Relaxed structures: Fd-3m NdMg2(111) on R-3m CaCN2(11-20)

4 cells of NdMg2(111) on 4 of CaCN2(11-20), with [1-21] along [1-10-1]; the film is strained by +1.9% and −4.9% in the plane and +1.3% along its normal. The learned potential PET-MAD placed the film on the substrate, for up to three pairs of terminations. DFT then relaxed up to 6 Å on each side of the interface, with the rest of the substrate held and the rest of the film rigid, and the same atoms of each slab alone.

The strained slab of Fd-3m NdMg2(111) alone (48 Mg and 24 Nd atoms), relaxed in r2SCAN+rVV10:
72
Lattice="-10.7578 0 0 -0.3793 -11.6773 0 0 0 26.88" pbc="T T F"
Nd -6.862 -9.697 6.921
Nd -1.389 -6.777 6.921
Nd -6.672 -3.857 6.921
Nd -1.199 -0.939 6.921
Mg -3.31 -9.69 7.252
Mg -8.594 -6.77 7.252
Mg -3.121 -3.851 7.253
Mg -8.405 -0.932 7.252
Nd -10.484 -9.708 8.055
Nd -5.011 -6.79 8.057
Nd -10.295 -3.871 8.055
Nd -4.821 -0.952 8.055
Mg -7.805 -11.165 9.87
Mg -2.433 -11.165 9.873
Mg -5.081 -9.714 9.871
Mg -7.718 -8.246 9.873
Mg -2.33 -8.246 9.87
Mg -10.365 -6.795 9.871
Mg -7.615 -5.327 9.871
Mg -2.244 -5.327 9.873
Mg -4.891 -3.875 9.872
Mg -7.527 -2.408 9.873
Mg -2.141 -2.407 9.871
Mg -10.175 -0.956 9.871
Nd -10.386 -9.738 11.815
Nd -4.911 -6.819 11.816
Nd -10.196 -3.898 11.815
Nd -4.722 -0.979 11.816
Mg -6.836 -9.719 12.41
Mg -1.362 -6.8 12.41
Mg -6.646 -3.88 12.41
Mg -1.173 -0.961 12.41
Nd -3.321 -9.655 12.994
Nd -8.605 -6.736 12.994
Nd -3.131 -3.817 12.994
Nd -8.415 -0.897 12.994
Mg -5.985 -11.177 14.941
Mg -0.608 -11.178 14.941
Mg -8.63 -9.72 14.941
Mg -5.892 -8.259 14.941
Mg -0.511 -8.257 14.941
Mg -3.157 -6.801 14.941
Mg -5.795 -5.338 14.941
Mg -0.418 -5.34 14.941
Mg -8.441 -3.881 14.941
Mg -5.703 -2.42 14.941
Mg -0.322 -2.419 14.941
Mg -2.967 -0.962 14.941
Nd -3.201 -9.763 16.937
Nd -8.485 -6.844 16.937
Nd -3.011 -3.924 16.937
Nd -8.295 -1.005 16.937
Mg -10.453 -9.695 17.46
Mg -4.979 -6.776 17.46
Mg -10.264 -3.856 17.46
Mg -4.79 -0.937 17.46
Nd -6.935 -9.632 18.084
Nd -1.461 -6.712 18.084
Nd -6.745 -3.793 18.084
Nd -1.271 -0.874 18.084
Mg -9.643 -11.13 19.949
Mg -4.169 -8.21 19.949
Mg -9.454 -5.291 19.949
Mg -3.98 -2.372 19.949
Mg -4.274 -11.139 19.968
Mg -1.504 -9.657 19.996
Mg -9.558 -8.22 19.968
Mg -6.788 -6.738 19.996
Mg -4.084 -5.3 19.968
Mg -1.314 -3.818 19.996
Mg -9.368 -2.381 19.968
Mg -6.598 -0.899 19.996

The interface (40 C, 40 Ca, 48 Mg, 80 N and 24 Nd atoms), relaxed in r2SCAN+rVV10:
232
Lattice="-10.7578 0 0 -0.3793 -11.6773 0 0 0 46.08" pbc="T T F"
C -8.43 -11.672 6.962
C -3.051 -11.672 6.962
N -7.392 -11.017 6.968
N -2.014 -11.017 6.968
N -6.588 -6.49 6.988
N -1.209 -6.49 6.988
C -10.93 -5.833 6.962
C -5.551 -5.833 6.962
N -9.892 -5.179 6.968
N -4.513 -5.179 6.968
N -9.087 -0.651 6.988
N -3.708 -0.651 6.988
Ca -6.997 -8.752 7.109
Ca -1.618 -8.752 7.109
Ca -9.496 -2.913 7.109
Ca -4.118 -2.913 7.109
Ca -11.126 -11.674 8.673
Ca -5.747 -11.674 8.673
Ca -8.247 -5.835 8.673
Ca -2.868 -5.835 8.673
N -10.808 -9.254 8.803
N -5.429 -9.254 8.803
C -9.692 -8.754 8.804
C -4.313 -8.754 8.804
N -8.576 -8.254 8.791
N -3.197 -8.254 8.791
N -7.929 -3.416 8.803
N -2.55 -3.416 8.803
C -6.813 -2.915 8.804
C -1.434 -2.915 8.804
N -5.697 -2.415 8.791
N -0.318 -2.415 8.791
C -8.446 -11.676 10.591
C -3.068 -11.676 10.591
N -7.315 -11.197 10.589
N -1.937 -11.197 10.589
Ca -7.004 -8.757 10.646
Ca -1.625 -8.757 10.646
N -6.698 -6.316 10.6
N -1.319 -6.316 10.6
C -10.946 -5.837 10.591
C -5.567 -5.837 10.591
N -9.815 -5.358 10.589
N -4.436 -5.358 10.589
Ca -9.504 -2.918 10.646
Ca -4.125 -2.918 10.646
N -9.198 -0.477 10.6
N -3.819 -0.477 10.6
N -10.828 -9.242 12.455
N -5.449 -9.242 12.455
C -9.698 -8.758 12.455
C -4.319 -8.758 12.455
N -8.567 -8.274 12.455
N -3.188 -8.274 12.455
Ca -8.258 -5.839 12.455
Ca -2.879 -5.839 12.455
N -7.949 -3.404 12.455
N -2.57 -3.404 12.455
C -6.819 -2.919 12.455
C -1.44 -2.919 12.455
N -5.688 -2.435 12.455
N -0.309 -2.435 12.455
Ca -5.379 0 12.455
Ca 0 0 12.455
N -7.317 -11.193 14.289
N -1.938 -11.193 14.289
Ca -7.008 -8.758 14.289
Ca -1.629 -8.758 14.289
N -6.699 -6.323 14.289
N -1.321 -6.323 14.289
C -5.569 -5.839 14.289
C -0.19 -5.839 14.289
N -9.817 -5.354 14.289
N -4.438 -5.354 14.289
Ca -9.508 -2.919 14.289
Ca -4.129 -2.919 14.289
N -9.199 -0.484 14.289
N -3.82 -0.484 14.289
C -8.068 0 14.289
C -2.689 0 14.289
N -10.828 -9.242 16.122
N -5.449 -9.242 16.122
C -9.698 -8.758 16.122
C -4.319 -8.758 16.122
N -8.567 -8.274 16.122
N -3.188 -8.274 16.122
Ca -8.258 -5.839 16.122
Ca -2.879 -5.839 16.122
N -7.949 -3.404 16.122
N -2.57 -3.404 16.122
C -6.819 -2.919 16.122
C -1.44 -2.919 16.122
N -5.688 -2.435 16.122
N -0.309 -2.435 16.122
Ca -5.379 0 16.122
Ca 0 0 16.122
N -7.317 -11.193 17.956
N -1.938 -11.193 17.956
Ca -7.008 -8.758 17.956
Ca -1.629 -8.758 17.956
N -6.699 -6.323 17.956
N -1.321 -6.323 17.956
C -5.569 -5.839 17.956
C -0.19 -5.839 17.956
N -9.817 -5.354 17.956
N -4.438 -5.354 17.956
Ca -9.508 -2.919 17.956
Ca -4.129 -2.919 17.956
N -9.199 -0.484 17.956
N -3.82 -0.484 17.956
C -8.068 0 17.956
C -2.689 0 17.956
Ca -5.752 -11.676 19.732
N -5.408 -9.262 19.719
N -8.577 -8.297 19.714
N -2.564 -3.375 19.714
N -5.726 -2.412 19.728
C -9.71 -8.765 19.79
C -4.29 -8.755 19.773
N -3.173 -8.252 19.827
Ca -8.275 -5.859 19.772
Ca -2.865 -5.81 19.778
N -7.963 -3.418 19.823
C -6.845 -2.916 19.774
C -1.431 -2.909 19.79
Ca 0 -0.001 19.797
N -10.846 -9.231 19.863
N -0.294 -2.444 19.863
Ca -6.946 -8.789 21.536
C -3.075 -11.661 21.611
N -7.281 -11.215 21.578
N -1.949 -11.175 21.648
N -6.68 -6.364 21.573
N -1.325 -6.311 21.623
C -5.572 -5.838 21.584
C -0.196 -5.832 21.613
N -9.823 -5.356 21.608
N -4.464 -5.311 21.59
Ca -4.2 -2.885 21.555
N -9.165 -0.484 21.63
N -3.825 -0.463 21.571
C -8.035 -0.008 21.605
Ca -1.674 -8.709 21.735
Ca -9.457 -2.954 21.736
N -8.753 -8.343 22.914
N -2.364 -3.35 22.878
C -9.826 -8.799 23.226
C -1.317 -2.836 23.18
Ca -5.356 -0.001 23.342
Ca -11.104 -11.642 23.383
N -5.347 -9.231 23.396
Ca -8.301 -6.092 23.351
Ca -2.851 -5.576 23.369
N -5.786 -2.414 23.445
C -4.28 -8.615 23.467
C -6.834 -3.062 23.486
N -0.24 -2.328 23.539
N -10.924 -9.257 23.588
N -3.236 -7.986 23.61
N -7.868 -3.718 23.591
Mg -6.113 -8.661 25.406
Mg -0.136 -2.925 25.607
Mg -5.202 -2.739 25.618
Mg -11.034 -8.939 25.729
Mg -2.995 -7.541 25.87
Mg -8.152 -4.182 25.865
Mg -10.913 -5.885 25.999
Mg -5.549 -5.771 26.034
Mg -8.411 -10.537 26.091
Mg -2.687 -1.17 26.089
Mg -5.662 -11.461 26.509
Mg -10.692 -0.145 26.583
Nd -8.261 -7.274 27.713
Nd -2.82 -4.43 27.678
Nd -7.977 -1.512 28.012
Nd -2.905 -10.214 28.056
Mg -4.748 -7.363 28.409
Mg -10 -4.347 28.398
Mg -4.452 -1.529 28.543
Mg -10.067 -10.152 28.567
Nd -1.152 -7.351 28.895
Nd -6.397 -4.321 28.996
Nd -6.616 -10.184 29.31
Nd -0.986 -1.533 29.275
Mg -1.177 -10.243 31.013
Mg -9.197 -8.782 31.014
Mg -3.815 -8.78 31.014
Mg -6.461 -7.324 31.013
Mg -9.1 -5.861 31.014
Mg -3.723 -5.863 31.014
Mg -0.987 -4.404 31.013
Mg -9.007 -2.943 31.014
Mg -3.626 -2.942 31.014
Mg -6.271 -1.485 31.013
Mg -8.91 -0.022 31.014
Mg -3.533 -0.024 31.014
Nd -6.482 -10.306 32.96
Nd -1.008 -7.387 32.96
Nd -6.292 -4.468 32.96
Nd -0.818 -1.548 32.96
Mg -2.968 -10.242 33.543
Mg -8.252 -7.323 33.543
Mg -2.779 -4.403 33.543
Mg -8.063 -1.484 33.543
Nd -10.211 -10.178 34.127
Nd -4.737 -7.259 34.127
Nd -10.022 -4.34 34.127
Nd -4.548 -1.421 34.127
Mg -2.153 -11.674 36.109
Mg -4.795 -10.216 36.098
Mg -7.437 -8.754 36.109
Mg -2.046 -8.76 36.101
Mg -10.079 -7.297 36.098
Mg -7.33 -5.841 36.101
Mg -1.963 -5.835 36.109
Mg -4.605 -4.377 36.098
Mg -7.247 -2.916 36.109
Mg -1.857 -2.921 36.101
Mg -9.889 -1.458 36.098
Mg -7.141 -0.002 36.101
Nd -10.087 -10.264 38.045
Nd -4.613 -7.344 38.045
Nd -9.898 -4.425 38.045
Nd -4.424 -1.506 38.045
Mg -6.634 -10.165 38.741
Mg -1.161 -7.246 38.741
Mg -6.445 -4.326 38.741
Mg -0.971 -1.407 38.741
Nd -3.161 -10.078 39.069
Nd -8.445 -7.158 39.069
Nd -2.971 -4.239 39.069
Nd -8.255 -1.32 39.069

The strained slab of Fd-3m NdMg2(111) alone (48 Mg and 24 Nd atoms), relaxed in r2SCAN+rVV10:
72
Lattice="-10.7578 0 0 -0.3793 -11.6773 0 0 0 26.88" pbc="T T F"
Mg -5.803 -11.608 6.948
Mg -0.404 -11.598 6.941
Mg -8.472 -10.145 6.921
Mg -5.688 -8.678 6.941
Mg -0.33 -8.689 6.947
Mg -2.998 -7.226 6.921
Mg -5.614 -5.769 6.947
Mg -0.214 -5.759 6.94
Mg -8.282 -4.306 6.92
Mg -5.498 -2.839 6.94
Mg -0.14 -2.85 6.947
Mg -2.808 -1.387 6.921
Nd -3.07 -10.151 8.868
Nd -8.354 -7.231 8.868
Nd -2.879 -4.314 8.869
Nd -8.163 -1.394 8.868
Mg -10.242 -10.139 9.432
Mg -4.769 -7.22 9.432
Mg -10.053 -4.301 9.432
Mg -4.579 -1.382 9.432
Nd -6.671 -10.116 9.941
Nd -1.199 -7.194 9.94
Nd -6.482 -4.276 9.94
Nd -1.009 -1.357 9.94
Mg -9.374 -11.604 11.942
Mg -3.997 -11.605 11.942
Mg -1.261 -10.147 11.941
Mg -9.281 -8.686 11.942
Mg -3.9 -8.684 11.942
Mg -6.545 -7.228 11.941
Mg -9.184 -5.765 11.942
Mg -3.807 -5.767 11.942
Mg -1.072 -4.309 11.941
Mg -9.091 -2.848 11.942
Mg -3.71 -2.846 11.942
Mg -6.356 -1.389 11.941
Nd -6.566 -10.21 13.888
Nd -1.092 -7.291 13.888
Nd -6.376 -4.372 13.888
Nd -0.903 -1.452 13.888
Mg -3.053 -10.146 14.472
Mg -8.337 -7.227 14.472
Mg -2.863 -4.308 14.472
Mg -8.147 -1.388 14.472
Nd -10.296 -10.082 15.056
Nd -4.822 -7.163 15.056
Nd -10.106 -4.244 15.056
Nd -4.632 -1.325 15.056
Mg -7.604 -11.583 17.029
Mg -2.237 -11.578 17.037
Mg -4.879 -10.12 17.027
Mg -7.521 -8.659 17.037
Mg -2.131 -8.664 17.029
Mg -10.164 -7.201 17.027
Mg -7.415 -5.745 17.029
Mg -2.047 -5.739 17.037
Mg -4.69 -4.281 17.027
Mg -7.332 -2.82 17.037
Mg -1.941 -2.825 17.029
Mg -9.974 -1.362 17.027
Nd -10.172 -10.168 18.974
Nd -4.698 -7.248 18.974
Nd -9.982 -4.329 18.974
Nd -4.508 -1.41 18.974
Mg -6.719 -10.069 19.67
Mg -1.245 -7.15 19.67
Mg -6.529 -4.23 19.67
Mg -1.056 -1.311 19.67
Nd -3.246 -9.982 19.997
Nd -8.53 -7.062 19.997
Nd -3.056 -4.143 19.997
Nd -8.34 -1.224 19.997
